Relaxed structures from a DFT study of these cases:
- bis(ethylbenzene)molybdenum adsorbed on a full inhibitor layer of butanal (bound by butanal → C4H7O* + ½ H2; 5.6 per nm²) on bare TiN(100)
- the reaction [C4H7O]* + Mo(PhEt)2 → [C4H7O]Mo(PhEt)* + PhEt (Mo(PhEt)2 = bis(ethylbenzene)molybdenum) at a full inhibitor layer of butanal (bound by butanal → C4H7O* + ½ H2; 5.6 per nm²) on bare TiN(100)
- the reaction Mo(PhEt)2 → Mo(PhEt)* + PhEt* (Mo(PhEt)2 = bis(ethylbenzene)molybdenum) at a full inhibitor layer of butanal (bound by butanal → C4H7O* + ½ H2; 5.6 per nm²) on bare TiN(100)
- bis(ethylbenzene)molybdenum adsorbed on a full inhibitor layer of butanal (bound by butanal → C4H7O* + ½ H2; 5.6 per nm²), less one molecule per cell, on bare TiN(100)
- the reaction [C4H7O]* + Mo(PhEt)2 → [C4H7O]Mo(PhEt)* + PhEt (Mo(PhEt)2 = bis(ethylbenzene)molybdenum) at a full inhibitor layer of butanal (bound by butanal → C4H7O* + ½ H2; 5.6 per nm²), less one molecule per cell, on bare TiN(100)
- the reaction Mo(PhEt)2 → C16H19Mo* + H* (by C-H scission, on the surface's metal atoms; Mo(PhEt)2 = bis(ethylbenzene)molybdenum) at a full inhibitor layer of butanal (bound by butanal → C4H7O* + ½ H2; 5.6 per nm²), less one molecule per cell, on bare TiN(100)
- the reaction Mo(PhEt)2 → Mo(PhEt)* + PhEt* (Mo(PhEt)2 = bis(ethylbenzene)molybdenum) at a full inhibitor layer of butanal (bound by butanal → C4H7O* + ½ H2; 5.6 per nm²), less one molecule per cell, on bare TiN(100)

They can include metastable forms and reference structures, such as a clean host or a free molecule. Learned potentials proposed many of the starting structures, and made any amorphous part.

A slab (C56H90MoN80O10Ti80), relaxed in r2SCAN+rVV10 with the first 80 atoms held:
317
Lattice="13.3585 0 0 0 13.3585 0 0 0 30" pbc="T T F"
N 0 0 6
N 6.679 0 6
Ti 4.676 0.668 6
Ti 11.355 0.668 6
N 2.672 1.336 6
N 9.351 1.336 6
Ti 0.668 2.004 6
Ti 7.347 2.004 6
N 5.343 2.672 6
N 12.023 2.672 6
Ti 3.34 3.34 6
Ti 10.019 3.34 6
N 1.336 4.008 6
N 8.015 4.008 6
Ti 6.011 4.676 6
Ti 12.691 4.676 6
N 4.008 5.343 6
N 10.687 5.343 6
Ti 2.004 6.011 6
Ti 8.683 6.011 6
N 0 6.679 6
N 6.679 6.679 6
Ti 4.676 7.347 6
Ti 11.355 7.347 6
N 2.672 8.015 6
N 9.351 8.015 6
Ti 0.668 8.683 6
Ti 7.347 8.683 6
N 5.343 9.351 6
N 12.023 9.351 6
Ti 3.34 10.019 6
Ti 10.019 10.019 6
N 1.336 10.687 6
N 8.015 10.687 6
Ti 6.011 11.355 6
Ti 12.691 11.355 6
N 4.008 12.023 6
N 10.687 12.023 6
Ti 2.004 12.691 6
Ti 8.683 12.691 6
Ti 0 0 8.112
Ti 6.679 0 8.112
N 4.676 0.668 8.112
N 11.355 0.668 8.112
Ti 2.672 1.336 8.112
Ti 9.351 1.336 8.112
N 0.668 2.004 8.112
N 7.347 2.004 8.112
Ti 5.343 2.672 8.112
Ti 12.023 2.672 8.112
N 3.34 3.34 8.112
N 10.019 3.34 8.112
Ti 1.336 4.008 8.112
Ti 8.015 4.008 8.112
N 6.011 4.676 8.112
N 12.691 4.676 8.112
Ti 4.008 5.343 8.112
Ti 10.687 5.343 8.112
N 2.004 6.011 8.112
N 8.683 6.011 8.112
Ti 0 6.679 8.112
Ti 6.679 6.679 8.112
N 4.676 7.347 8.112
N 11.355 7.347 8.112
Ti 2.672 8.015 8.112
Ti 9.351 8.015 8.112
N 0.668 8.683 8.112
N 7.347 8.683 8.112
Ti 5.343 9.351 8.112
Ti 12.023 9.351 8.112
N 3.34 10.019 8.112
N 10.019 10.019 8.112
Ti 1.336 10.687 8.112
Ti 8.015 10.687 8.112
N 6.011 11.355 8.112
N 12.691 11.355 8.112
Ti 4.008 12.023 8.112
Ti 10.687 12.023 8.112
N 2.004 12.691 8.112
N 8.683 12.691 8.112
Ti 4.66 0.63 10.215
Ti 11.363 0.661 10.233
N 2.675 1.341 10.236
Ti 0.671 1.991 10.222
Ti 7.368 2.023 10.202
N 5.339 2.662 10.231
N 12.021 2.676 10.232
Ti 3.335 3.37 10.211
Ti 10.005 3.357 10.21
N 1.325 4.005 10.244
Ti 6.011 4.677 10.208
Ti 12.682 4.71 10.217
Ti 2.014 5.998 10.231
Ti 8.717 6.009 10.216
N 6.69 6.688 10.241
Ti 4.667 7.345 10.222
Ti 11.352 7.352 10.233
Ti 0.634 8.671 10.229
Ti 7.359 8.718 10.227
Ti 3.373 10.045 10.224
Ti 10.028 9.994 10.235
N 1.338 10.676 10.247
Ti 6.008 11.332 10.219
Ti 12.686 11.359 10.235
N 10.683 12.017 10.241
Ti 1.991 12.688 10.226
Ti 8.676 12.666 10.225
N 6.679 13.356 10.234
N 9.356 1.332 10.254
N 8.014 4.016 10.254
N 4.012 5.345 10.258
N 10.691 5.349 10.263
N 0.003 6.685 10.277
N 2.665 8.026 10.252
N 9.351 8.012 10.273
N 5.347 9.344 10.266
N 12.021 9.352 10.278
N 8.021 10.688 10.272
N 4.007 12.022 10.273
N -0.001 13.356 10.264
Ti 6.674 0.001 12.207
Ti 2.671 1.337 12.222
Ti 12.029 2.648 12.208
Ti 5.349 2.669 12.213
N 12.683 4.662 12.247
Ti 6.667 6.677 12.212
Ti 1.33 10.693 12.234
Ti 10.69 12.048 12.225
N 4.682 0.689 12.333
Ti 9.317 1.347 12.301
N 0.671 2.008 12.325
N 7.322 1.995 12.267
N 3.33 3.318 12.326
N 10.037 3.329 12.279
Ti 1.335 4.015 12.307
N 6.029 4.671 12.297
N 2.045 6.014 12.297
N 8.667 5.991 12.285
N 4.683 7.331 12.3
N 11.364 7.342 12.321
Ti 2.692 8.005 12.25
N 0.671 8.691 12.348
N 7.344 8.676 12.299
N 3.323 10.022 12.318
N 10.015 10.034 12.319
N 6.014 11.37 12.304
N 12.691 11.364 12.332
N 2.004 12.693 12.323
N 8.681 12.708 12.337
N 11.344 0.674 12.365
Ti 8.007 4.025 12.438
Ti 0.008 0.016 12.528
Ti 4.021 5.317 12.492
Ti 10.701 5.31 12.547
Ti 13.352 6.697 12.456
Ti 9.356 8 12.519
Ti 5.344 9.359 12.484
Ti 4.004 12.036 12.544
Ti 12.022 9.355 12.578
Ti 8.02 10.701 12.555
O 8.157 3.728 14.317
O 4.223 5.119 14.346
O 0.238 6.363 14.331
O 9.155 7.851 14.343
O 5.184 9.315 14.325
O 0.005 0.07 14.392
O 10.792 5.249 14.372
O 11.885 9.384 14.408
O 7.934 10.751 14.4
O 3.995 12.196 14.389
H 7.397 1.248 14.726
H 12.95 3.795 14.683
C 0.998 5.36 14.719
H 3.681 7.187 14.664
C 8.87 2.737 14.805
C 0.64 4.048 14.807
C 8.445 1.454 14.945
H 6.203 5.187 14.916
H 7.271 8.424 14.89
H 2.022 5.621 14.998
H 9.881 3.007 15.131
C 5.24 4.71 15.112
C 8.092 7.755 15.147
H 1.277 2.055 15.235
H 10.297 10.388 15.241
H 0.721 11.234 15.229
H 6.287 11.638 15.238
H 11.702 12.574 15.247
H 2.561 3.254 15.273
C 4.311 9.079 15.291
H 9.198 12.839 15.335
C 3.529 7.989 15.381
C 12.557 13.235 15.428
C 1.518 3.076 15.544
C 11.18 9.782 15.465
C 7.153 11.009 15.453
C 3.588 12.851 15.471
C 11.126 5.762 15.554
H 11.173 6.85 15.583
H 2.507 12.849 15.629
H 2.269 10.535 15.729
C 9.176 0.473 15.799
H 0.791 9.578 15.819
H 10.211 0.805 15.906
C 1.205 10.575 15.956
H 5.475 0.112 16.134
C 5.13 3.797 16.085
H 4.287 9.853 16.064
C 7.989 6.963 16.225
H 1.634 7.475 16.225
C 4.408 0.099 16.344
H 4.156 3.355 16.268
H 8.8 6.29 16.489
C 12.763 0.397 16.645
H 11.342 3.934 16.56
C 11.4 5.018 16.634
C 2.649 7.72 16.558
H 7.157 3.93 16.714
H 6.1 7.79 16.712
C 11.506 9.455 16.723
C 7.353 10.495 16.673
H 0.281 1.016 16.795
H 8.183 9.81 16.813
H 6.443 2.347 16.926
H 3.386 5.691 16.901
H 12.365 8.803 16.86
C 6.236 3.42 17.013
H 6.204 6.079 16.991
H 7.475 0.041 17.066
C 1.332 3.242 17.057
C 6.768 7.01 17.087
H 2.567 8.627 17.149
C 8.51 0.367 17.169
H 0.273 3.186 17.316
H 1.696 4.22 17.374
C 0.946 11.114 17.367
H 1.326 12.137 17.436
H 3.934 1.841 17.478
C 3.173 6.602 17.462
H 13.23 11.17 17.523
H 5.676 11.459 17.544
H 11.066 12.844 17.533
C 3.943 0.755 17.604
H 1.861 2.477 17.628
H 9.931 10.55 17.638
H 8.518 1.333 17.681
C 11.904 0.122 17.829
H 2.904 0.466 17.799
H 10.8 1.995 17.845
H 11.886 6.692 17.828
C 6.416 10.702 17.817
H 9.014 12.99 17.798
C 11.827 5.606 17.937
H 4.101 6.909 17.947
C 10.787 9.937 17.939
H 5.849 9.774 17.982
H 12.843 5.267 18.18
H 2.445 6.37 18.244
H 9.718 8.086 18.302
H 3.465 11.315 18.339
C 11.406 1.389 18.52
C 5.904 3.737 18.474
C 1.565 10.303 18.466
H 11.439 10.603 18.523
H 5.868 0.644 18.603
H 5.773 4.809 18.626
C 7.055 7.24 18.57
H 12.475 12.89 18.557
H 7.538 8.202 18.74
C 4.817 0.445 18.821
H 12.247 2.006 18.847
H 4.974 3.252 18.78
C 2.912 10.529 18.841
H 9.887 5.608 18.909
C 10.334 8.799 18.851
H 13.165 9.106 18.877
H 7.71 6.463 18.972
H 6.697 3.392 19.143
C 10.898 5.243 19.097
C 0.843 9.275 19.13
C 7.103 11.074 19.132
H 7.581 12.051 19.073
H 4.733 12.763 19.136
H 10.842 4.16 19.225
H 6.128 7.224 19.151
H 11.19 8.251 19.252
H 0.806 0.594 19.39
H 10.8 1.156 19.4
H 7.871 10.342 19.388
H 4.541 1.072 19.671
H 9.761 9.173 19.704
C 3.538 9.736 19.835
H 2.405 0.897 20.041
H 11.247 5.675 20.039
H 6.39 11.108 19.96
C 1.464 8.469 20.117
H 4.567 9.924 20.114
C 1.361 0.746 20.319
H 0.918 2.871 20.394
C 2.815 8.697 20.468
H 0.897 7.691 20.614
H 12.546 12.479 20.662
Mo 1.658 10.647 20.753
C 0.834 1.991 21.035
H 3.286 8.098 21.237
C 1.254 12.876 21.176
H 13.142 1.87 21.308
C 0.031 12.164 21.266
H 3.3 12.963 21.889
H 1.397 2.181 21.951
C 2.353 12.44 21.964
C 13.256 11.045 22.129
H 12.319 10.504 22.173
C 2.224 11.332 22.841
C 0.994 10.638 22.928
H 3.071 11.009 23.434
H 0.9 9.778 23.579

A slab (C40H70N80O10Ti80), relaxed in r2SCAN+rVV10 with the first 80 atoms held:
280
Lattice="13.3585 0 0 0 13.3585 0 0 0 27.5" pbc="T T F"
N 0 0 6
N 6.679 0 6
Ti 4.676 0.668 6
Ti 11.355 0.668 6
N 2.672 1.336 6
N 9.351 1.336 6
Ti 0.668 2.004 6
Ti 7.347 2.004 6
N 5.343 2.672 6
N 12.023 2.672 6
Ti 3.34 3.34 6
Ti 10.019 3.34 6
N 1.336 4.008 6
N 8.015 4.008 6
Ti 6.011 4.676 6
Ti 12.691 4.676 6
N 4.008 5.343 6
N 10.687 5.343 6
Ti 2.004 6.011 6
Ti 8.683 6.011 6
N 0 6.679 6
N 6.679 6.679 6
Ti 4.676 7.347 6
Ti 11.355 7.347 6
N 2.672 8.015 6
N 9.351 8.015 6
Ti 0.668 8.683 6
Ti 7.347 8.683 6
N 5.343 9.351 6
N 12.023 9.351 6
Ti 3.34 10.019 6
Ti 10.019 10.019 6
N 1.336 10.687 6
N 8.015 10.687 6
Ti 6.011 11.355 6
Ti 12.691 11.355 6
N 4.008 12.023 6
N 10.687 12.023 6
Ti 2.004 12.691 6
Ti 8.683 12.691 6
Ti 0 0 8.112
Ti 6.679 0 8.112
N 4.676 0.668 8.112
N 11.355 0.668 8.112
Ti 2.672 1.336 8.112
Ti 9.351 1.336 8.112
N 0.668 2.004 8.112
N 7.347 2.004 8.112
Ti 5.343 2.672 8.112
Ti 12.023 2.672 8.112
N 3.34 3.34 8.112
N 10.019 3.34 8.112
Ti 1.336 4.008 8.112
Ti 8.015 4.008 8.112
N 6.011 4.676 8.112
N 12.691 4.676 8.112
Ti 4.008 5.343 8.112
Ti 10.687 5.343 8.112
N 2.004 6.011 8.112
N 8.683 6.011 8.112
Ti 0 6.679 8.112
Ti 6.679 6.679 8.112
N 4.676 7.347 8.112
N 11.355 7.347 8.112
Ti 2.672 8.015 8.112
Ti 9.351 8.015 8.112
N 0.668 8.683 8.112
N 7.347 8.683 8.112
Ti 5.343 9.351 8.112
Ti 12.023 9.351 8.112
N 3.34 10.019 8.112
N 10.019 10.019 8.112
Ti 1.336 10.687 8.112
Ti 8.015 10.687 8.112
N 6.011 11.355 8.112
N 12.691 11.355 8.112
Ti 4.008 12.023 8.112
Ti 10.687 12.023 8.112
N 2.004 12.691 8.112
N 8.683 12.691 8.112
Ti 4.664 0.646 10.221
Ti 11.367 0.66 10.23
N 2.673 1.342 10.231
N 9.355 1.331 10.247
Ti 0.667 1.989 10.227
Ti 7.356 2.024 10.208
N 5.339 2.665 10.244
N 12.021 2.676 10.233
Ti 3.344 3.366 10.22
Ti 10.006 3.356 10.216
N 1.327 4.005 10.25
Ti 6.017 4.666 10.217
Ti 12.679 4.71 10.216
Ti 2.013 6.002 10.233
Ti 8.719 6.01 10.226
N 6.692 6.684 10.247
Ti 4.67 7.347 10.222
Ti 11.354 7.351 10.231
N 2.667 8.025 10.25
Ti 0.638 8.668 10.221
Ti 7.356 8.716 10.228
Ti 3.374 10.041 10.217
Ti 10.023 9.991 10.235
N 1.338 10.677 10.24
Ti 6.007 11.334 10.217
Ti 12.685 11.36 10.227
N 10.682 12.014 10.239
Ti 1.992 12.691 10.223
Ti 8.677 12.666 10.225
N 6.678 13.357 10.234
N 8.017 4.015 10.265
N 4.014 5.347 10.26
N 10.69 5.349 10.266
N 0.004 6.683 10.273
N 9.35 8.011 10.275
N 5.347 9.345 10.265
N 12.02 9.351 10.271
N 8.019 10.687 10.27
N 4.007 12.027 10.265
N 0 13.355 10.264
Ti 6.672 0.001 12.206
Ti 2.662 1.333 12.212
Ti 12.028 2.651 12.206
Ti 6.67 6.669 12.227
Ti 1.331 10.695 12.218
Ti 10.692 12.039 12.224
N 4.676 0.686 12.332
Ti 9.329 1.329 12.297
N 0.666 2.006 12.342
N 7.325 1.987 12.265
Ti 5.349 2.68 12.283
N 3.318 3.33 12.311
N 10.044 3.33 12.275
Ti 1.34 4.018 12.31
N 6.042 4.673 12.3
N 12.68 4.659 12.259
N 2.039 6.016 12.308
N 8.673 5.994 12.306
N 4.682 7.334 12.295
N 11.37 7.345 12.304
Ti 2.687 8.013 12.263
N 0.677 8.692 12.332
N 7.334 8.681 12.297
N 3.324 10.029 12.288
N 10.016 10.033 12.318
N 6.009 11.373 12.305
N 12.693 11.36 12.312
N 2 12.691 12.319
N 8.681 12.697 12.329
N 11.348 0.67 12.366
Ti 8.02 4.002 12.448
Ti 4.016 5.334 12.448
Ti 13.355 6.693 12.45
Ti 9.35 8.008 12.529
Ti 5.339 9.36 12.476
Ti 4.004 12.039 12.538
Ti 0.003 0.006 12.561
Ti 10.705 5.328 12.575
Ti 12.033 9.348 12.561
Ti 8.014 10.695 12.568
O 8.211 3.581 14.329
O 4.274 5.154 14.337
O 0.198 6.371 14.327
O 9.234 7.9 14.343
O 5.087 9.328 14.321
O 10.745 5.286 14.391
O 11.978 9.395 14.381
O 7.908 10.717 14.398
O 3.925 12.149 14.381
O 0.012 13.35 14.413
H 7.567 1.033 14.62
H 3.931 2.539 14.562
H 3.314 7.386 14.584
H 6.643 7.63 14.611
C 8.971 2.58 14.725
C 8.608 1.274 14.815
H 13.002 3.794 14.755
C 0.985 5.416 14.764
C 0.677 4.096 14.91
H 9.987 2.848 15.04
C 4.828 2.934 15.027
C 5.036 4.273 14.962
H 1.994 5.724 15.056
H 2.278 13.144 15.111
C 3.134 8.283 15.184
C 4.061 9.261 15.153
H 9.291 12.64 15.169
H 10.71 10.723 15.299
H 6.418 11.767 15.335
H 12.468 1.518 15.447
H 1.587 2.198 15.375
C 8.565 7.544 15.43
C 3.212 12.648 15.393
C 12.874 0.503 15.535
H 5.898 4.701 15.477
C 7.235 7.376 15.489
C 11.453 9.938 15.475
C 7.229 11.049 15.497
C 9.385 0.277 15.613
H 10.445 0.53 15.617
H 5.982 1.21 15.635
H 2.58 3.613 15.701
C 10.419 5.071 15.663
H 1.062 8.145 15.662
C 1.562 3.228 15.753
H 9.354 4.899 15.82
H 4.002 10.097 15.846
C 5.451 2.06 16.076
C 2.019 8.228 16.189
H 9.202 7.419 16.305
H 12.327 5.244 16.522
H 5.651 6.426 16.549
H 4.616 1.586 16.602
H 7.217 3.213 16.631
H 1.787 10.34 16.635
C 11.28 5.018 16.687
C 6.456 7.142 16.743
C 11.791 9.576 16.717
C 7.48 10.547 16.712
C 3.574 12.511 16.675
C 12.839 13.219 16.709
H 2.111 7.293 16.76
H 12.499 8.76 16.84
H 8.269 9.806 16.808
H 13.247 12.211 16.753
H 4.497 11.981 16.887
H 7.765 0.126 17.048
C 8.849 0.247 17.046
H 5.928 8.076 16.985
C 6.331 2.774 17.091
C 1.117 3.224 17.216
C 1.964 9.398 17.159
H 0.095 2.859 17.322
H 1.962 0.272 17.481
H 9.087 1.181 17.561
H 5.775 3.579 17.581
H 1.153 4.239 17.623
H 10.496 10.972 17.647
H 9.268 12.772 17.609
H 11.808 1.422 17.721
H 7.814 5.766 17.731
H 2.898 9.504 17.72
H 1.771 2.589 17.82
H 6.319 11.933 17.847
C 2.763 12.976 17.836
C 12.176 0.411 17.929
H 6.663 2.079 17.864
C 7.272 6.691 17.946
H 1.157 9.258 17.88
C 11.286 10.271 17.936
C 6.696 10.909 17.937
H 9.786 4.345 18.043
H 5.805 10.268 18.016
C 10.849 4.612 18.059
H 11.284 13.17 18.137
H 8.008 7.444 18.238
H 11.388 3.699 18.347
H 2.258 12.111 18.288
H 12.093 10.88 18.369
H 4.038 1.23 18.577
H 9.948 8.722 18.65
H 6.626 6.512 18.807
C 3.58 0.304 18.93
H 10.519 6.574 18.909
C 10.783 9.322 19.018
H 0.518 1.1 19.108
C 11.102 5.679 19.121
H 12.156 5.969 19.134
C 13.037 0.409 19.192
C 7.494 10.772 19.229
H 8.385 11.403 19.214
H 11.575 8.636 19.326
H 4.385 13.011 19.281
H 7.822 9.741 19.372
H 0.087 12.772 19.381
H 2.952 0.548 19.79
H 10.446 9.867 19.902
H 12.444 0.698 20.061
H 10.836 5.322 20.118
H 6.893 11.055 20.095

A slab (C56H90MoN80O10Ti80), relaxed in r2SCAN+rVV10 with the first 80 atoms held:
317
Lattice="13.3585 0 0 0 13.3585 0 0 0 30" pbc="T T F"
N 0 0 6
N 6.679 0 6
Ti 4.676 0.668 6
Ti 11.355 0.668 6
N 2.672 1.336 6
N 9.351 1.336 6
Ti 0.668 2.004 6
Ti 7.347 2.004 6
N 5.343 2.672 6
N 12.023 2.672 6
Ti 3.34 3.34 6
Ti 10.019 3.34 6
N 1.336 4.008 6
N 8.015 4.008 6
Ti 6.011 4.676 6
Ti 12.691 4.676 6
N 4.008 5.343 6
N 10.687 5.343 6
Ti 2.004 6.011 6
Ti 8.683 6.011 6
N 0 6.679 6
N 6.679 6.679 6
Ti 4.676 7.347 6
Ti 11.355 7.347 6
N 2.672 8.015 6
N 9.351 8.015 6
Ti 0.668 8.683 6
Ti 7.347 8.683 6
N 5.343 9.351 6
N 12.023 9.351 6
Ti 3.34 10.019 6
Ti 10.019 10.019 6
N 1.336 10.687 6
N 8.015 10.687 6
Ti 6.011 11.355 6
Ti 12.691 11.355 6
N 4.008 12.023 6
N 10.687 12.023 6
Ti 2.004 12.691 6
Ti 8.683 12.691 6
Ti 0 0 8.112
Ti 6.679 0 8.112
N 4.676 0.668 8.112
N 11.355 0.668 8.112
Ti 2.672 1.336 8.112
Ti 9.351 1.336 8.112
N 0.668 2.004 8.112
N 7.347 2.004 8.112
Ti 5.343 2.672 8.112
Ti 12.023 2.672 8.112
N 3.34 3.34 8.112
N 10.019 3.34 8.112
Ti 1.336 4.008 8.112
Ti 8.015 4.008 8.112
N 6.011 4.676 8.112
N 12.691 4.676 8.112
Ti 4.008 5.343 8.112
Ti 10.687 5.343 8.112
N 2.004 6.011 8.112
N 8.683 6.011 8.112
Ti 0 6.679 8.112
Ti 6.679 6.679 8.112
N 4.676 7.347 8.112
N 11.355 7.347 8.112
Ti 2.672 8.015 8.112
Ti 9.351 8.015 8.112
N 0.668 8.683 8.112
N 7.347 8.683 8.112
Ti 5.343 9.351 8.112
Ti 12.023 9.351 8.112
N 3.34 10.019 8.112
N 10.019 10.019 8.112
Ti 1.336 10.687 8.112
Ti 8.015 10.687 8.112
N 6.011 11.355 8.112
N 12.691 11.355 8.112
Ti 4.008 12.023 8.112
Ti 10.687 12.023 8.112
N 2.004 12.691 8.112
N 8.683 12.691 8.112
N 6.678 -0.001 10.228
Ti 4.658 0.637 10.213
Ti 11.367 0.659 10.233
N 2.673 1.345 10.235
Ti 0.668 1.994 10.225
Ti 7.366 2.021 10.192
N 5.335 2.666 10.224
N 12.019 2.678 10.234
Ti 3.326 3.381 10.21
Ti 10.006 3.364 10.219
N 1.323 4.008 10.249
Ti 6.012 4.678 10.213
Ti 12.694 4.714 10.229
Ti 2.008 6.006 10.241
Ti 8.72 6.008 10.225
N 6.691 6.686 10.244
Ti 4.655 7.334 10.222
Ti 11.361 7.346 10.241
N 2.667 8.026 10.248
Ti 0.65 8.658 10.243
Ti 7.362 8.714 10.22
Ti 3.368 10.043 10.223
Ti 10.024 9.994 10.234
N 1.339 10.676 10.237
Ti 6.014 11.338 10.211
Ti 12.69 11.355 10.23
N 10.685 12.014 10.239
Ti 1.988 12.693 10.229
Ti 8.676 12.66 10.219
N 9.357 1.331 10.251
N 8.014 4.016 10.263
N 4.008 5.346 10.263
N 10.693 5.349 10.271
N 0.007 6.683 10.291
N 9.355 8.009 10.271
N 5.35 9.342 10.256
N 12.026 9.348 10.276
N 8.02 10.686 10.265
N 4.007 12.026 10.266
N 13.356 13.357 10.267
Ti 6.674 0.003 12.205
Ti 2.664 1.335 12.223
N 7.315 1.981 12.232
Ti 5.34 2.678 12.198
Ti 12.016 2.652 12.208
Ti 6.669 6.659 12.22
Ti 1.338 10.704 12.222
Ti 10.69 12.035 12.226
N 4.682 0.699 12.324
Ti 9.312 1.32 12.285
N 0.658 1.999 12.322
N 3.338 3.335 12.33
N 10.031 3.327 12.295
N 6.021 4.67 12.318
N 12.673 4.672 12.268
N 2.025 6.014 12.33
N 8.674 5.991 12.316
N 4.687 7.326 12.278
N 11.378 7.343 12.321
Ti 2.699 8.03 12.289
N 7.341 8.677 12.289
N 3.35 10.049 12.28
N 10.013 10.037 12.304
N 6.014 11.368 12.297
N 12.694 11.358 12.313
N 2.003 12.697 12.33
N 8.682 12.698 12.332
N 11.342 0.671 12.372
Ti 1.341 4.017 12.381
Ti 8.014 3.999 12.438
N 0.683 8.689 12.367
Ti 5.376 9.352 12.397
Ti 13.351 0.008 12.549
Ti 4.021 5.331 12.532
Ti 0.009 6.667 12.5
Ti 9.346 8.027 12.5
Ti 12.046 9.34 12.536
Ti 4.013 12.043 12.52
Ti 10.706 5.327 12.573
Ti 8.017 10.708 12.58
O 8.041 3.509 14.292
O 9.274 7.966 14.313
O 5.233 9.174 14.312
O 10.759 5.201 14.411
O 4.105 5.336 14.391
O 11.966 9.472 14.38
O 7.875 10.728 14.397
O 4.025 12.222 14.377
O 13.343 13.336 14.425
H 13.185 3.713 14.537
O 0.179 6.363 14.507
H 3.178 7.447 14.459
C 0.874 4.027 14.61
C 8.684 2.444 14.738
H 5.594 3.206 14.694
H 1.485 10.819 14.706
H 7.11 1.029 14.816
H 1.487 2.003 14.795
C 3.028 8.473 14.814
H 2.815 3.142 14.874
H 6.778 7.255 14.878
C 8.176 1.212 14.976
H 9.73 2.61 15.007
H 0.898 8.373 14.993
C 4.115 9.278 14.96
H 11.798 11.424 15.001
C 0.897 5.378 15.106
C 1.789 2.974 15.205
H 12.414 1.574 15.334
C 11.553 10.386 15.258
H 6.159 11.362 15.308
H 1.977 5.744 15.389
C 8.795 7.469 15.434
H 2.425 13.006 15.392
C 12.879 0.594 15.507
C 4.527 4.79 15.53
C 1.755 8.817 15.51
C 7.076 10.796 15.468
H 8.911 12.602 15.48
C 3.49 12.761 15.467
C 5.258 3.674 15.62
C 10.209 4.813 15.554
C 7.531 7.089 15.649
H 4.051 10.147 15.622
H 9.158 5.066 15.653
C 1.446 10.295 15.672
C 8.914 0.265 15.867
H 9.962 0.581 15.934
H 0.443 10.423 16.072
H 9.54 7.379 16.223
H 2.157 10.808 16.32
H 11.852 3.82 16.404
H 4.197 5.327 16.422
C 10.935 10.099 16.409
C 10.806 4.093 16.515
H 1.86 8.462 16.589
H 10.708 9.057 16.614
C 7.347 10.185 16.625
H 5.218 12.706 16.643
C 4.158 12.945 16.618
C 1.809 2.885 16.719
Mo 0.906 6.808 16.678
H 8.257 9.6 16.679
C 12.953 0.103 16.753
H 5.503 1.956 16.822
H 6.887 5.429 16.787
C 5.749 3.025 16.87
H 6.848 3.055 16.864
C 7.071 6.499 16.942
H 0.053 12.485 16.898
H 2.451 2.069 17.041
H 10.833 12.109 17.027
H 0.81 2.717 17.124
H 2.2 3.812 17.126
H 6.087 6.92 17.188
H 7.272 13.205 17.228
C 8.268 0.294 17.259
C 10.504 11.134 17.388
H 9.412 11.166 17.411
H 9.97 2.439 17.539
H 8.965 3.866 17.53
H 11.488 6.222 17.466
H 8.164 1.319 17.617
C 10.002 3.53 17.649
H 5.55 10.756 17.616
H 2.435 0.096 17.74
H 12.187 1.844 17.697
C 6.437 10.144 17.804
C 3.515 0.022 17.893
H 8.985 6.208 17.936
C 12.475 6.433 17.855
H 12.188 8.605 17.945
H 6.071 9.115 17.93
C 12.411 0.805 17.957
H 13.065 4.356 17.994
H 8.858 13.095 17.986
C 8.019 6.682 18.121
C 12.872 7.79 18.12
H 3.86 1.023 18.183
H 4.145 3.558 18.237
C 5.234 3.602 18.183
C 13.351 5.377 18.197
H 11.45 0.363 18.254
H 5.534 4.644 18.31
H 8.199 7.74 18.326
H 0.626 10.163 18.381
C 1.337 5.657 18.522
H 2.267 9.577 18.607
H 2.043 4.86 18.708
C 0.785 8.047 18.672
C 1.741 7.009 18.754
C 10.998 10.914 18.817
H 3.462 11.423 18.842
C 1.233 9.454 18.948
H 12.085 10.994 18.884
H 0.916 1.29 18.978
H 5.636 3.037 19.026
H 7.602 6.234 19.025
C 10.469 3.836 19.073
H 2.74 7.218 19.107
C 7.111 10.57 19.11
H 7.422 11.615 19.072
C 3.804 12.437 19.061
C 13.343 0.753 19.167
H 10.713 9.926 19.191
H 11.466 3.435 19.266
H 10.503 4.908 19.27
H 4.908 6.663 19.263
H 8.004 9.967 19.299
H 4.875 12.387 19.273
H 0.241 13.076 19.41
H 10.567 11.656 19.495
H 9.787 3.38 19.794
H 4.316 8.987 19.855
H 12.869 1.192 20.046
H 6.443 10.439 19.963
H 3.299 12.78 19.968
C 5.078 7.022 20.273
C 1.151 9.766 20.442
C 4.744 8.33 20.607
H 1.513 10.775 20.649
H 0.121 9.69 20.798
H 5.892 5.159 20.966
H 1.759 9.061 21.014
C 5.635 6.179 21.225
H 4.228 10.745 21.352
C 4.968 8.824 21.891
C 4.615 10.245 22.244
C 5.865 6.659 22.51
H 5.526 10.783 22.528
C 5.537 7.968 22.836
H 2.667 9.846 23.119
H 6.306 6.013 23.259
C 3.595 10.357 23.377
H 3.361 11.402 23.586
H 5.731 8.334 23.839
H 3.974 9.91 24.297
